Relaxed structures from a DFT study of Ta((CH3)3CN)(N(CH3)2)3 adsorbed on Al-terminated Al3Ta(110) precovered with 15.1 H per nm²

They can include metastable forms and reference structures, such as a clean host or a free molecule. Learned potentials proposed many of the starting structures, and made any amorphous part.

A slab (Al88H28Ta24), relaxed in rev-vdW-DF2 with the first 64 atoms held:
140
Lattice="13.8361 0 0 -3.2695 13.4442 0 0 0 22.5" pbc="T T F"
Al 2.39 0.84 6
Al 9.308 0.84 6
Al 0.252 2.521 6
Al 7.17 2.521 6
Al 5.032 4.201 6
Al 11.95 4.201 6
Al 2.893 5.882 6
Al 9.811 5.882 6
Al 0.755 7.562 6
Al 7.673 7.562 6
Al -1.383 9.243 6
Al 5.535 9.243 6
Al 3.397 10.923 6
Al 10.315 10.923 6
Al 1.259 12.604 6
Al 8.177 12.604 6
Al 0 0 7.36
Ta 6.918 0 7.36
Al 4.78 1.681 7.36
Ta 11.698 1.681 7.36
Ta 2.642 3.361 7.36
Al 9.56 3.361 7.36
Al 0.503 5.042 7.36
Ta 7.421 5.042 7.36
Ta -1.635 6.722 7.36
Al 5.283 6.722 7.36
Ta 3.145 8.403 7.36
Al 10.063 8.403 7.36
Al 1.007 10.083 7.36
Ta 7.925 10.083 7.36
Ta -1.131 11.764 7.36
Al 5.787 11.764 7.36
Al 2.39 0.84 8.72
Al 9.308 0.84 8.72
Al 0.252 2.521 8.72
Al 7.17 2.521 8.72
Al 5.032 4.201 8.72
Al 11.95 4.201 8.72
Al 2.893 5.882 8.72
Al 9.811 5.882 8.72
Al 0.755 7.562 8.72
Al 7.673 7.562 8.72
Al -1.383 9.243 8.72
Al 5.535 9.243 8.72
Al 3.397 10.923 8.72
Al 10.315 10.923 8.72
Al 1.259 12.604 8.72
Al 8.177 12.604 8.72
Ta 0 0 10.079
Al 6.918 0 10.079
Ta 4.78 1.681 10.079
Al 11.698 1.681 10.079
Al 2.642 3.361 10.079
Ta 9.56 3.361 10.079
Ta 0.503 5.042 10.079
Al 7.421 5.042 10.079
Al -1.635 6.722 10.079
Ta 5.283 6.722 10.079
Al 3.145 8.403 10.079
Ta 10.063 8.403 10.079
Ta 1.007 10.083 10.079
Al 7.925 10.083 10.079
Al -1.131 11.764 10.079
Ta 5.787 11.764 10.079
Al 0.256 2.507 11.427
Al 7.167 2.519 11.445
Al 11.955 4.194 11.449
Al 2.895 5.882 11.428
Al -1.386 9.242 11.445
Al 5.539 9.229 11.427
Al 3.402 10.916 11.449
Al 8.178 12.604 11.428
Al 2.399 0.835 11.455
Al 9.31 0.84 11.464
Al 5.037 4.211 11.484
Al 9.816 5.873 11.49
Al 0.757 7.562 11.464
Al 7.683 7.557 11.455
Al 10.32 10.933 11.484
Al 1.264 12.595 11.49
Al 4.801 1.675 12.748
Al 10.085 8.397 12.749
Al 0.005 0.033 12.838
Ta 11.688 1.67 12.817
Al 9.537 3.348 12.771
Ta 2.662 3.357 12.813
Al 0.516 4.972 12.826
Al 5.288 6.755 12.838
Ta 3.135 8.393 12.817
Al 0.984 10.07 12.77
Ta 7.945 10.079 12.813
Al 5.799 11.695 12.825
Ta 7.418 5.046 12.912
Ta -1.61 6.698 12.874
Ta -1.135 11.768 12.912
Ta 3.673 13.42 12.874
H -0.277 6.348 14.145
H 5.004 13.068 14.146
Al 2.423 0.948 14.184
Al 0.246 2.52 14.185
Al 7.184 2.451 14.18
Al 11.898 4.084 14.176
Al 2.922 5.859 14.151
Al 9.877 5.933 14.242
Al 7.706 7.67 14.184
Al -1.368 9.174 14.18
Al 5.53 9.242 14.185
Al 3.346 10.806 14.175
Al 8.205 12.581 14.151
Al 1.324 12.655 14.242
Al 9.519 0.993 14.313
Al 4.91 4.045 14.273
Al 0.967 7.716 14.314
Al 10.193 10.767 14.273
H 6.413 5.023 14.46
H -2.139 11.747 14.46
H 6.276 0.032 14.601
H 11.403 1.764 14.635
H 3.01 3.225 14.618
H 8.263 5.133 14.552
H 11.56 6.754 14.601
H 2.847 8.491 14.635
H 8.292 9.949 14.618
H -0.29 11.855 14.552
H 3.798 0.489 15.242
H 9.082 7.211 15.242
H 1.048 1.371 15.304
H 5.806 2.872 15.291
H -0.569 3.728 15.275
H 10.58 4.609 15.253
H 4.224 5.365 15.285
H 1.631 6.358 15.294
H 6.332 8.094 15.305
H 11.089 9.595 15.291
H 4.715 10.45 15.274
H 2.027 11.331 15.253
H 9.507 12.087 15.284
H 6.914 13.079 15.294
H 8.576 2.019 15.366
H 0.023 8.742 15.366

A slab (Al88H28Ta24), relaxed in rev-vdW-DF2 with the first 64 atoms held:
140
Lattice="13.8361 0 0 -3.2695 13.4442 0 0 0 22.5" pbc="T T F"
Al 2.39 0.84 6
Al 9.308 0.84 6
Al 0.252 2.521 6
Al 7.17 2.521 6
Al 5.032 4.201 6
Al 11.95 4.201 6
Al 2.893 5.882 6
Al 9.811 5.882 6
Al 0.755 7.562 6
Al 7.673 7.562 6
Al -1.383 9.243 6
Al 5.535 9.243 6
Al 3.397 10.923 6
Al 10.315 10.923 6
Al 1.259 12.604 6
Al 8.177 12.604 6
Al 0 0 7.36
Ta 6.918 0 7.36
Al 4.78 1.681 7.36
Ta 11.698 1.681 7.36
Ta 2.642 3.361 7.36
Al 9.56 3.361 7.36
Al 0.503 5.042 7.36
Ta 7.421 5.042 7.36
Ta -1.635 6.722 7.36
Al 5.283 6.722 7.36
Ta 3.145 8.403 7.36
Al 10.063 8.403 7.36
Al 1.007 10.083 7.36
Ta 7.925 10.083 7.36
Ta -1.131 11.764 7.36
Al 5.787 11.764 7.36
Al 2.39 0.84 8.72
Al 9.308 0.84 8.72
Al 0.252 2.521 8.72
Al 7.17 2.521 8.72
Al 5.032 4.201 8.72
Al 11.95 4.201 8.72
Al 2.893 5.882 8.72
Al 9.811 5.882 8.72
Al 0.755 7.562 8.72
Al 7.673 7.562 8.72
Al -1.383 9.243 8.72
Al 5.535 9.243 8.72
Al 3.397 10.923 8.72
Al 10.315 10.923 8.72
Al 1.259 12.604 8.72
Al 8.177 12.604 8.72
Ta 0 0 10.079
Al 6.918 0 10.079
Ta 4.78 1.681 10.079
Al 11.698 1.681 10.079
Al 2.642 3.361 10.079
Ta 9.56 3.361 10.079
Ta 0.503 5.042 10.079
Al 7.421 5.042 10.079
Al -1.635 6.722 10.079
Ta 5.283 6.722 10.079
Al 3.145 8.403 10.079
Ta 10.063 8.403 10.079
Ta 1.007 10.083 10.079
Al 7.925 10.083 10.079
Al -1.131 11.764 10.079
Ta 5.787 11.764 10.079
Al 7.168 2.52 11.428
Al 11.945 4.208 11.45
Al 2.897 5.882 11.445
Al 9.808 5.895 11.427
Al -1.384 9.242 11.428
Al 3.392 10.93 11.45
Al 1.255 12.617 11.427
Al 8.18 12.604 11.445
Al 2.381 0.845 11.455
Al 9.307 0.841 11.464
Al 0.247 2.529 11.49
Al 5.027 4.191 11.484
Al 0.754 7.563 11.464
Al 7.665 7.567 11.455
Al 5.53 9.251 11.49
Al 10.311 10.913 11.484
Al 13.816 0.005 12.748
Al 5.263 6.727 12.748
Ta 6.929 0.009 12.817
Al 4.776 1.647 12.838
Al 9.548 3.429 12.825
Ta 7.403 5.045 12.813
Al 0.528 5.053 12.771
Ta -1.623 6.731 12.817
Al 10.06 8.369 12.838
Al 0.995 10.151 12.825
Ta -1.151 11.766 12.813
Al 5.811 11.776 12.771
Ta 11.674 1.703 12.873
Ta 2.646 3.356 12.913
Ta 3.121 8.425 12.873
Ta 7.93 10.078 12.913
H 10.342 2.058 14.146
H 1.789 8.781 14.146
Al 2.358 0.731 14.184
Al 0.186 2.468 14.242
Al 7.141 2.542 14.151
Al 12.002 4.317 14.176
Al 9.818 5.881 14.185
Al 2.88 5.952 14.181
Al 7.642 7.454 14.183
Al 5.468 9.189 14.242
Al -1.412 9.264 14.151
Al 3.449 11.04 14.176
Al 1.265 12.603 14.185
Al 8.163 12.674 14.181
Al 9.097 0.688 14.313
Al 5.153 4.356 14.271
Al 0.545 7.41 14.314
Al 10.435 11.078 14.271
H 3.647 3.384 14.463
H 8.93 10.104 14.463
H 12.342 1.643 14.6
H 1.8 3.267 14.553
H 7.054 5.176 14.617
H -1.338 6.636 14.635
H 3.788 8.363 14.6
H 7.082 9.989 14.552
H -1.499 11.897 14.617
H 3.945 13.358 14.635
H 0.983 1.189 15.241
H 6.267 7.911 15.241
H 3.734 0.306 15.305
H 8.433 2.046 15.294
H 5.84 3.038 15.285
H -0.516 3.792 15.254
H 10.633 4.673 15.275
H 4.259 5.532 15.29
H 9.018 7.029 15.304
H -0.12 8.768 15.294
H 11.123 9.76 15.284
H 4.767 10.513 15.255
H 2.081 11.395 15.275
H 9.542 12.253 15.29
H 1.487 6.383 15.366
H 6.77 13.105 15.366

A slab (Al88H28Ta24), relaxed in rev-vdW-DF2 with the first 64 atoms held:
140
Lattice="13.8361 0 0 -3.2695 13.4442 0 0 0 22.5" pbc="T T F"
Al 2.39 0.84 6
Al 9.308 0.84 6
Al 0.252 2.521 6
Al 7.17 2.521 6
Al 5.032 4.201 6
Al 11.95 4.201 6
Al 2.893 5.882 6
Al 9.811 5.882 6
Al 0.755 7.562 6
Al 7.673 7.562 6
Al -1.383 9.243 6
Al 5.535 9.243 6
Al 3.397 10.923 6
Al 10.315 10.923 6
Al 1.259 12.604 6
Al 8.177 12.604 6
Al 0 0 7.36
Ta 6.918 0 7.36
Al 4.78 1.681 7.36
Ta 11.698 1.681 7.36
Ta 2.642 3.361 7.36
Al 9.56 3.361 7.36
Al 0.503 5.042 7.36
Ta 7.421 5.042 7.36
Ta -1.635 6.722 7.36
Al 5.283 6.722 7.36
Ta 3.145 8.403 7.36
Al 10.063 8.403 7.36
Al 1.007 10.083 7.36
Ta 7.925 10.083 7.36
Ta -1.131 11.764 7.36
Al 5.787 11.764 7.36
Al 2.39 0.84 8.72
Al 9.308 0.84 8.72
Al 0.252 2.521 8.72
Al 7.17 2.521 8.72
Al 5.032 4.201 8.72
Al 11.95 4.201 8.72
Al 2.893 5.882 8.72
Al 9.811 5.882 8.72
Al 0.755 7.562 8.72
Al 7.673 7.562 8.72
Al -1.383 9.243 8.72
Al 5.535 9.243 8.72
Al 3.397 10.923 8.72
Al 10.315 10.923 8.72
Al 1.259 12.604 8.72
Al 8.177 12.604 8.72
Ta 0 0 10.079
Al 6.918 0 10.079
Ta 4.78 1.681 10.079
Al 11.698 1.681 10.079
Al 2.642 3.361 10.079
Ta 9.56 3.361 10.079
Ta 0.503 5.042 10.079
Al 7.421 5.042 10.079
Al -1.635 6.722 10.079
Ta 5.283 6.722 10.079
Al 3.145 8.403 10.079
Ta 10.063 8.403 10.079
Ta 1.007 10.083 10.079
Al 7.925 10.083 10.079
Al -1.131 11.764 10.079
Ta 5.787 11.764 10.079
Al 2.394 0.834 11.449
Al 7.171 2.521 11.427
Al 2.89 5.881 11.445
Al 9.815 5.869 11.427
Al 7.677 7.556 11.449
Al -1.382 9.243 11.427
Al 1.262 12.591 11.426
Al 8.174 12.604 11.445
Al 9.312 0.851 11.484
Al 0.256 2.512 11.491
Al 5.032 4.201 11.464
Al 11.958 4.196 11.455
Al 0.76 7.573 11.485
Al 5.539 9.235 11.491
Al 3.405 10.918 11.455
Al 10.316 10.923 11.464
Al 0.523 5.036 12.749
Al 5.807 11.759 12.749
Al 4.791 1.613 12.825
Al 9.563 3.395 12.837
Ta 7.41 5.033 12.817
Ta -1.616 6.72 12.814
Al 5.259 6.711 12.771
Al 10.074 8.335 12.825
Al 1.011 10.118 12.838
Ta -1.143 11.755 12.817
Ta 3.667 13.442 12.813
Al 10.543 13.433 12.77
Ta 11.692 1.686 12.912
Ta 2.665 3.338 12.873
Ta 3.139 8.408 12.912
Ta 7.949 10.06 12.873
H 3.994 2.987 14.149
H 9.278 9.713 14.149
Al 2.338 0.724 14.175
Al 7.196 2.501 14.15
Al 0.317 2.572 14.243
Al 11.981 4.309 14.184
Al 2.906 5.814 14.18
Al 9.806 5.882 14.185
Al 7.622 7.448 14.175
Al -1.356 9.223 14.151
Al 5.599 9.294 14.242
Al 3.429 11.032 14.184
Al 8.189 12.537 14.181
Al 1.254 12.604 14.185
Al 9.184 0.686 14.273
Al 5.239 4.355 14.312
Al 0.632 7.408 14.273
Al 10.523 11.078 14.313
H 10.685 1.669 14.46
H 2.134 8.39 14.46
H 12.539 1.77 14.553
H 1.996 3.398 14.6
H 7.122 5.126 14.634
H -1.268 6.591 14.618
H 3.983 8.493 14.553
H 7.279 10.117 14.6
H -1.43 11.851 14.635
H 4.015 13.316 14.618
H -0.48 3.85 15.243
H 4.804 10.572 15.242
H 3.709 0.367 15.274
H 1.021 1.248 15.254
H 8.496 2.007 15.284
H 5.904 2.998 15.293
H 10.607 4.733 15.304
H 1.523 6.235 15.291
H 8.991 7.09 15.275
H 6.304 7.97 15.254
H -0.056 8.729 15.284
H 11.188 9.72 15.293
H 2.054 11.455 15.304
H 6.807 12.958 15.291
H 4.3 5.383 15.365
H 9.58 12.106 15.365

A slab (Al88H28Ta24), relaxed in rev-vdW-DF2 with the first 64 atoms held:
140
Lattice="13.8361 0 0 -3.2695 13.4442 0 0 0 22.5" pbc="T T F"
Al 2.39 0.84 6
Al 9.308 0.84 6
Al 0.252 2.521 6
Al 7.17 2.521 6
Al 5.032 4.201 6
Al 11.95 4.201 6
Al 2.893 5.882 6
Al 9.811 5.882 6
Al 0.755 7.562 6
Al 7.673 7.562 6
Al -1.383 9.243 6
Al 5.535 9.243 6
Al 3.397 10.923 6
Al 10.315 10.923 6
Al 1.259 12.604 6
Al 8.177 12.604 6
Al 0 0 7.36
Ta 6.918 0 7.36
Al 4.78 1.681 7.36
Ta 11.698 1.681 7.36
Ta 2.642 3.361 7.36
Al 9.56 3.361 7.36
Al 0.503 5.042 7.36
Ta 7.421 5.042 7.36
Ta -1.635 6.722 7.36
Al 5.283 6.722 7.36
Ta 3.145 8.403 7.36
Al 10.063 8.403 7.36
Al 1.007 10.083 7.36
Ta 7.925 10.083 7.36
Ta -1.131 11.764 7.36
Al 5.787 11.764 7.36
Al 2.39 0.84 8.72
Al 9.308 0.84 8.72
Al 0.252 2.521 8.72
Al 7.17 2.521 8.72
Al 5.032 4.201 8.72
Al 11.95 4.201 8.72
Al 2.893 5.882 8.72
Al 9.811 5.882 8.72
Al 0.755 7.562 8.72
Al 7.673 7.562 8.72
Al -1.383 9.243 8.72
Al 5.535 9.243 8.72
Al 3.397 10.923 8.72
Al 10.315 10.923 8.72
Al 1.259 12.604 8.72
Al 8.177 12.604 8.72
Ta 0 0 10.079
Al 6.918 0 10.079
Ta 4.78 1.681 10.079
Al 11.698 1.681 10.079
Al 2.642 3.361 10.079
Ta 9.56 3.361 10.079
Ta 0.503 5.042 10.079
Al 7.421 5.042 10.079
Al -1.635 6.722 10.079
Ta 5.283 6.722 10.079
Al 3.145 8.403 10.079
Ta 10.063 8.403 10.079
Ta 1.007 10.083 10.079
Al 7.925 10.083 10.079
Al -1.131 11.764 10.079
Ta 5.787 11.764 10.079
Al 7.172 2.514 11.429
Al 9.806 5.869 11.422
Al -1.384 9.239 11.427
Al 1.257 12.597 11.428
Al 8.18 12.607 11.44
Al 2.389 0.842 11.454
Al 9.315 0.848 11.484
Al 0.253 2.519 11.502
Al 5.032 4.187 11.483
Al 11.949 4.196 11.454
Al 2.907 5.878 11.473
Al 0.761 7.557 11.458
Al 7.673 7.559 11.45
Al 5.534 9.25 11.461
Al 3.388 10.919 11.479
Al 10.322 10.926 11.454
Al 5.829 11.75 12.746
Al 4.79 1.617 12.832
Al 9.559 3.397 12.832
Ta 7.407 5.033 12.817
Al 0.503 5.054 12.762
Al 5.281 6.742 12.768
Ta 12.195 6.722 12.797
Al 10.064 8.332 12.82
Al 0.956 10.057 12.836
Ta -1.148 11.755 12.811
Ta 3.676 13.416 12.829
Al 10.547 13.439 12.764
Ta 11.687 1.685 12.921
Ta 2.654 3.36 12.922
Ta 3.143 8.417 12.908
Ta 7.961 10.064 12.854
H 9.307 9.689 14.103
Al 2.365 0.731 14.181
Al 7.172 2.497 14.157
Al 11.987 4.326 14.184
Al 2.849 5.887 14.22
Al 9.804 5.868 14.174
Al 7.643 7.421 14.193
Al 0.626 7.512 14.2
Al -1.407 9.212 14.163
Al 5.643 9.251 14.197
Al 8.191 12.545 14.179
Al 1.244 12.557 14.173
Al 9.193 0.693 14.275
Al 0.265 2.537 14.254
Al 5.189 4.353 14.284
Al 3.521 11.076 14.259
Al 10.518 11.097 14.303
H 10.629 1.768 14.442
H 3.767 3.253 14.4
H 2.903 9.412 14.447
H 12.509 1.717 14.583
H 1.871 3.362 14.602
H 7.102 5.101 14.629
H -1.39 6.535 14.602
H 3.267 7.621 14.567
H 7.323 10.119 14.583
H -1.417 11.899 14.628
H 3.949 13.215 14.642
H 1.024 1.213 15.246
H 3.731 0.31 15.277
H 8.47 2.01 15.289
H 5.878 3.013 15.284
H -0.504 3.837 15.255
H 10.613 4.721 15.296
H 4.28 5.475 15.308
H 1.42 6.342 15.271
H 9.023 7.087 15.276
H 6.35 7.968 15.278
H -0.075 8.755 15.286
H 11.157 9.745 15.309
H 4.879 10.492 15.277
H 2.073 11.446 15.301
H 6.813 12.974 15.303
H 9.567 12.116 15.363

A slab (Al88C10H55N4Ta25), relaxed in rev-vdW-DF2 with the first 64 atoms held:
182
Lattice="13.8361 0 0 -3.2695 13.4442 0 0 0 30" pbc="T T F"
Al 2.39 0.84 6
Al 9.308 0.84 6
Al 0.252 2.521 6
Al 7.17 2.521 6
Al 5.032 4.201 6
Al 11.95 4.201 6
Al 2.893 5.882 6
Al 9.811 5.882 6
Al 0.755 7.562 6
Al 7.673 7.562 6
Al -1.383 9.243 6
Al 5.535 9.243 6
Al 3.397 10.923 6
Al 10.315 10.923 6
Al 1.259 12.604 6
Al 8.177 12.604 6
Al 0 0 7.36
Ta 6.918 0 7.36
Al 4.78 1.681 7.36
Ta 11.698 1.681 7.36
Ta 2.642 3.361 7.36
Al 9.56 3.361 7.36
Al 0.503 5.042 7.36
Ta 7.421 5.042 7.36
Ta -1.635 6.722 7.36
Al 5.283 6.722 7.36
Ta 3.145 8.403 7.36
Al 10.063 8.403 7.36
Al 1.007 10.083 7.36
Ta 7.925 10.083 7.36
Ta -1.131 11.764 7.36
Al 5.787 11.764 7.36
Al 2.39 0.84 8.72
Al 9.308 0.84 8.72
Al 0.252 2.521 8.72
Al 7.17 2.521 8.72
Al 5.032 4.201 8.72
Al 11.95 4.201 8.72
Al 2.893 5.882 8.72
Al 9.811 5.882 8.72
Al 0.755 7.562 8.72
Al 7.673 7.562 8.72
Al -1.383 9.243 8.72
Al 5.535 9.243 8.72
Al 3.397 10.923 8.72
Al 10.315 10.923 8.72
Al 1.259 12.604 8.72
Al 8.177 12.604 8.72
Ta 0 0 10.079
Al 6.918 0 10.079
Ta 4.78 1.681 10.079
Al 11.698 1.681 10.079
Al 2.642 3.361 10.079
Ta 9.56 3.361 10.079
Ta 0.503 5.042 10.079
Al 7.421 5.042 10.079
Al -1.635 6.722 10.079
Ta 5.283 6.722 10.079
Al 3.145 8.403 10.079
Ta 10.063 8.403 10.079
Ta 1.007 10.083 10.079
Al 7.925 10.083 10.079
Al -1.131 11.764 10.079
Ta 5.787 11.764 10.079
Al 2.368 0.848 11.442
Al 9.29 0.874 11.447
Al 7.146 2.538 11.435
Al 11.941 4.212 11.439
Al 2.881 5.887 11.437
Al 9.8 5.888 11.43
Al 0.734 7.563 11.433
Al -1.38 9.248 11.425
Al 10.321 10.918 11.404
Al 1.254 12.628 11.411
Al 0.237 2.515 11.518
Al 5.013 4.205 11.493
Al 7.673 7.576 11.462
Al 5.52 9.233 11.452
Al 3.401 10.938 11.456
Al 8.18 12.618 11.464
Al 5.245 6.766 12.735
Ta 6.89 0.035 12.799
Al 4.705 1.64 12.81
Al 9.504 3.315 12.825
Al 0.48 5.069 12.755
Ta 12.174 6.75 12.784
Al 10.067 8.457 12.791
Al 0.99 10.189 12.785
Ta -1.135 11.779 12.782
Ta 11.653 1.702 12.926
Ta 2.605 3.387 12.923
Ta 7.389 5.086 12.868
Ta 3.064 8.431 12.854
Ta 7.878 10.062 12.862
Al 5.901 11.979 12.89
Al 10.496 13.381 12.955
H 6.372 10.386 13.95
H 1.646 8.858 14.012
Al 6.97 2.534 14.146
Al 11.907 4.341 14.136
H 8.695 4.604 14.119
Al -1.419 9.368 14.139
Al 10.284 10.915 14.06
Al 2.3 0.778 14.177
Al 2.809 5.979 14.162
Al 9.828 6.116 14.211
Al 7.576 7.595 14.187
Al 3.384 11.133 14.161
Al 1.164 12.636 14.157
Al 9.049 0.89 14.311
Al 0.239 2.54 14.265
Al 5.035 4.372 14.263
Al 0.454 7.42 14.295
Al 5.168 9.083 14.325
H 10.965 0.893 14.447
Al 8.21 12.521 14.382
H 3.618 3.271 14.458
H 8.142 9.326 14.537
H 12.3 2.116 14.589
H 1.782 3.448 14.577
H 6.75 5.174 14.608
H -1.417 6.615 14.606
H 3.529 8.219 14.641
H -1.14 11.669 14.602
H 3.795 13.413 14.613
H 8.238 2.311 15.235
H -0.555 3.962 15.172
H 11.038 9.795 15.232
H 1.965 11.438 15.234
H 3.642 0.371 15.3
H 5.7 3.088 15.291
H 10.542 4.883 15.255
H 4.152 5.571 15.285
H -0.187 8.809 15.289
H 4.582 10.532 15.293
H 0.945 1.377 15.385
H 1.4 6.455 15.374
H 8.896 7.154 15.357
H 6.138 8.152 15.377
H 9.304 0.237 15.806
H 8.244 10.33 16.449
H 10.215 11.794 16.448
N 8.176 12.482 16.404
H 6.603 11.035 16.498
H 13.285 0.107 16.64
H 3.018 13.439 16.584
H 11.303 3.854 16.809
C 7.639 11.164 16.849
C 9.572 12.577 16.9
H 8.894 4.124 17.136
H 12.091 2.318 17.198
H 3.883 11.142 17.397
C 11.321 3.033 17.546
C 6.077 0.238 17.635
N 10.013 2.402 17.646
Ta 10.057 0.43 17.659
H 6.132 1.331 17.747
C 8.956 3.357 17.931
H 1.782 13.359 17.873
H 7.992 2.84 17.994
H 7.657 11.095 17.951
H 9.604 12.433 17.99
N 5.154 13.394 18.166
C 3.692 11.461 18.432
H 11.654 3.454 18.515
C 3.828 12.988 18.555
H 2.68 11.133 18.716
H 9.143 3.88 18.889
H 12.761 1.263 18.991
H 4.418 10.955 19.087
N 11.085 0.001 19.353
C 12.315 0.648 19.783
C 3.576 13.424 20.011
H 6.977 1.067 20.11
H 6.393 12.088 20.116
H 9.809 13.349 20.09
H 2.55 13.165 20.315
C 7.326 12.578 20.414
H 12.133 1.303 20.658
H 8.07 11.792 20.659
H 4.278 12.928 20.696
H 7.14 13.148 21.348

A slab (Al88C10H55N4Ta25), relaxed in rev-vdW-DF2 with the first 64 atoms held:
182
Lattice="13.8361 0 0 -3.2695 13.4442 0 0 0 30" pbc="T T F"
Al 2.39 0.84 6
Al 9.308 0.84 6
Al 0.252 2.521 6
Al 7.17 2.521 6
Al 5.032 4.201 6
Al 11.95 4.201 6
Al 2.893 5.882 6
Al 9.811 5.882 6
Al 0.755 7.562 6
Al 7.673 7.562 6
Al -1.383 9.243 6
Al 5.535 9.243 6
Al 3.397 10.923 6
Al 10.315 10.923 6
Al 1.259 12.604 6
Al 8.177 12.604 6
Al 0 0 7.36
Ta 6.918 0 7.36
Al 4.78 1.681 7.36
Ta 11.698 1.681 7.36
Ta 2.642 3.361 7.36
Al 9.56 3.361 7.36
Al 0.503 5.042 7.36
Ta 7.421 5.042 7.36
Ta -1.635 6.722 7.36
Al 5.283 6.722 7.36
Ta 3.145 8.403 7.36
Al 10.063 8.403 7.36
Al 1.007 10.083 7.36
Ta 7.925 10.083 7.36
Ta -1.131 11.764 7.36
Al 5.787 11.764 7.36
Al 2.39 0.84 8.72
Al 9.308 0.84 8.72
Al 0.252 2.521 8.72
Al 7.17 2.521 8.72
Al 5.032 4.201 8.72
Al 11.95 4.201 8.72
Al 2.893 5.882 8.72
Al 9.811 5.882 8.72
Al 0.755 7.562 8.72
Al 7.673 7.562 8.72
Al -1.383 9.243 8.72
Al 5.535 9.243 8.72
Al 3.397 10.923 8.72
Al 10.315 10.923 8.72
Al 1.259 12.604 8.72
Al 8.177 12.604 8.72
Ta 0 0 10.079
Al 6.918 0 10.079
Ta 4.78 1.681 10.079
Al 11.698 1.681 10.079
Al 2.642 3.361 10.079
Ta 9.56 3.361 10.079
Ta 0.503 5.042 10.079
Al 7.421 5.042 10.079
Al -1.635 6.722 10.079
Ta 5.283 6.722 10.079
Al 3.145 8.403 10.079
Ta 10.063 8.403 10.079
Ta 1.007 10.083 10.079
Al 7.925 10.083 10.079
Al -1.131 11.764 10.079
Ta 5.787 11.764 10.079
Al 2.345 0.847 11.413
Al 9.304 0.84 11.441
Al 7.166 2.531 11.448
Al 0.218 2.55 11.444
Al 11.936 4.208 11.44
Al 2.891 5.899 11.422
Al 7.67 7.575 11.447
Al -1.385 9.244 11.431
Al 3.412 10.935 11.428
Al 8.176 12.607 11.447
Al 5.023 4.205 11.491
Al 9.804 5.887 11.492
Al 0.751 7.591 11.499
Al 5.537 9.26 11.488
Al 10.296 10.9 11.459
Al 1.25 12.599 11.452
Al 10.046 8.422 12.74
Al 0.063 0.154 12.84
Ta 11.69 1.681 12.821
Al 9.558 3.323 12.773
Ta 2.602 3.424 12.826
Al 0.477 5.072 12.792
Al 5.264 6.763 12.752
Ta -1.184 11.736 12.816
Al 5.754 11.824 12.752
Ta 6.91 0.086 12.867
Al 4.566 1.518 12.875
Ta 7.396 5.054 12.918
Ta 12.181 6.738 12.916
Ta 3.121 8.44 12.905
Al 1.04 10.206 12.856
Ta 7.876 10.102 12.956
H 1.122 3.604 13.998
H -2.538 12.209 14.03
Al 2.32 0.903 14.1
H 6.117 1.296 14.063
Al 11.858 4.173 14.128
Al 2.867 5.947 14.129
Al -1.424 9.323 14.124
Al 3.352 11.099 14.11
Al 8.114 12.687 14.148
Al 9.271 0.872 14.196
Al 4.93 4.201 14.199
Al 7.619 7.611 14.181
Al 7.242 2.714 14.264
Al 9.751 5.912 14.263
Al 0.716 7.622 14.259
Al 5.48 9.319 14.292
Al 10.139 10.836 14.259
Al 1.024 12.611 14.37
H 6.391 5.306 14.451
H -0.728 6.613 14.519
H 11.296 6.803 14.547
H 4.015 8.356 14.537
H 2.21 8.56 14.524
H 6.908 10.383 14.531
H 4.373 13.313 14.548
Al 0.008 2.241 14.592
H 3.199 3.49 14.56
H 8.244 4.862 14.553
H 8.664 9.798 14.614
H -0.636 11.5 14.553
H 11.86 1.673 14.656
H 10.496 4.647 15.245
H 4.191 5.489 15.239
H 9.445 12.22 15.241
H 5.732 3.079 15.295
H -0.802 3.865 15.251
H 1.538 6.353 15.274
H 8.958 7.168 15.285
H 6.279 8.058 15.313
H -0.116 8.863 15.282
H 11.051 9.776 15.303
H 4.612 10.593 15.269
H 6.766 13.158 15.314
H 8.427 2.114 15.378
H 5.447 1.09 16.364
N 0.899 12.821 16.369
N 0.451 2.061 16.543
H 3.801 2.769 16.628
H 1.658 3.823 16.567
H 3.019 12.984 16.583
H 0.091 10.876 16.668
C 5.372 0.102 16.841
H 12.734 0.64 16.844
H 1.874 10.969 16.794
Ta 2.235 0.558 16.886
C 0.924 11.492 17.024
H 12.245 2.346 17.115
C 0.814 3.382 17.117
H -0.031 4.087 17.05
C 13.06 1.608 17.245
H 9.52 11.407 17.219
H -2.096 10.02 17.293
C 3.855 2.765 17.735
N -1.953 12.704 17.71
H 5.341 0.231 17.937
H 4.923 2.692 18.008
H 3.469 3.739 18.086
H 0.846 11.598 18.121
H 1.089 3.273 18.179
H 13.251 1.494 18.326
N 3.087 1.655 18.286
C -2.021 10.321 18.347
C 9.709 11.662 18.27
H 9.22 12.62 18.489
C -2.616 11.724 18.558
H -0.968 10.286 18.654
H 9.245 10.89 18.902
H 11.257 9.589 18.951
C 3.124 1.626 19.735
C -2.416 12.124 20.032
H 2.537 0.787 20.117
H 4.165 1.529 20.098
H 2.718 2.566 20.157
H -2.827 13.127 20.221
H -1.346 12.124 20.288
H 10.91 11.409 20.695
